Relaxed crystal structures

LaSm2Co (Pnma), relaxed in r2SCAN:
{"group": "Pnma", "cell": {"a": 6.946, "b": 9.709, "c": 6.651}, "sites": [["La", "4c", 0.0768, 0.25, 0.1255], ["Sm", "8d", 0.1572, 0.067, 0.6732], ["Co", "4c", 0.3701, 0.25, 0.9556]]}

Lu3Co (Pnma), relaxed in r2SCAN:
{"group": "Pnma", "cell": {"a": 6.758, "b": 8.992, "c": 6.096}, "sites": [["Lu", "4c", 0.0426, 0.25, 0.1318], ["Lu", "8d", 0.1758, 0.0651, 0.6783], ["Co", "4c", 0.3916, 0.25, 0.964]]}

CaY2Co (Pnma), relaxed in r2SCAN:
{"group": "Pnma", "cell": {"a": 7.176, "b": 9.549, "c": 6.494}, "sites": [["Ca", "4c", 0.0386, 0.25, 0.1383], ["Y", "8d", 0.175, 0.07, 0.6732], ["Co", "4c", 0.393, 0.25, 0.9267]]}

Y2CoSi (P63/mmc), relaxed in r2SCAN:
{"group": "P6_3/mmc", "cell": {"a": 3.94, "c": 14.181}, "sites": [["Y", "4f", "1/3", "2/3", 0.6182], ["Co", "2c", "1/3", "2/3", 0.25], ["Si", "2b", 0, 0, 0.25]]}

Y2CoP (P63/mmc), relaxed in r2SCAN:
{"group": "P6_3/mmc", "cell": {"a": 3.861, "c": 13.904}, "sites": [["Y", "4f", "1/3", "2/3", 0.6171], ["Co", "2c", "1/3", "2/3", 0.25], ["P", "2b", 0, 0, 0.25]]}

YCo (P63/mmc), relaxed in r2SCAN:
{"group": "P6_3/mmc", "cell": {"a": 3.91, "c": 13.845}, "sites": [["Y", "4f", "1/3", "2/3", 0.6145], ["Co", "2b", 0, 0, 0.25], ["Co", "2c", "1/3", "2/3", 0.25]]}

Tm2YCo (Pnma), relaxed in r2SCAN:
{"group": "Pnma", "cell": {"a": 6.838, "b": 9.226, "c": 6.229}, "sites": [["Y", "4c", 0.0454, 0.25, 0.133], ["Tm", "8d", 0.172, 0.0683, 0.6774], ["Co", "4c", 0.3916, 0.25, 0.953]]}

Y12Co4H (P1), relaxed in r2SCAN:
{"group": "P1", "cell": {"a": 6.988, "b": 9.649, "c": 6.336, "alpha": 88.26, "beta": 90.42, "gamma": 90}, "sites": [["Y", "1a", 0.0447, 0.25, 0.1392], ["Y", "1a", 0.4518, 0.7607, 0.6364], ["Y", "1a", 0.9509, 0.7607, 0.8455], ["Y", "1a", 0.5467, 0.2544, 0.3438], ["Y", "1a", 0.1624, 0.0892, 0.663], ["Y", "1a", 0.3174, 0.933, 0.1781], ["Y", "1a", 0.8223, 0.5723, 0.3034], ["Y", "1a", 0.6758, 0.4398, 0.8047], ["Y", "1a", 0.8345, 0.9327, 0.3193], ["Y", "1a", 0.6623, 0.0792, 0.8198], ["Y", "1a", 0.1706, 0.4469, 0.6618], ["Y", "1a", 0.3267, 0.5735, 0.1578], ["Co", "1a", 0.3836, 0.2779, 0.9492], ["Co", "1a", 0.1128, 0.7256, 0.4499], ["Co", "1a", 0.613, 0.7775, 0.0317], ["Co", "1a", 0.876, 0.2786, 0.5425], ["H", "1a", 0.1022, 0.0594, 0.3237]]}
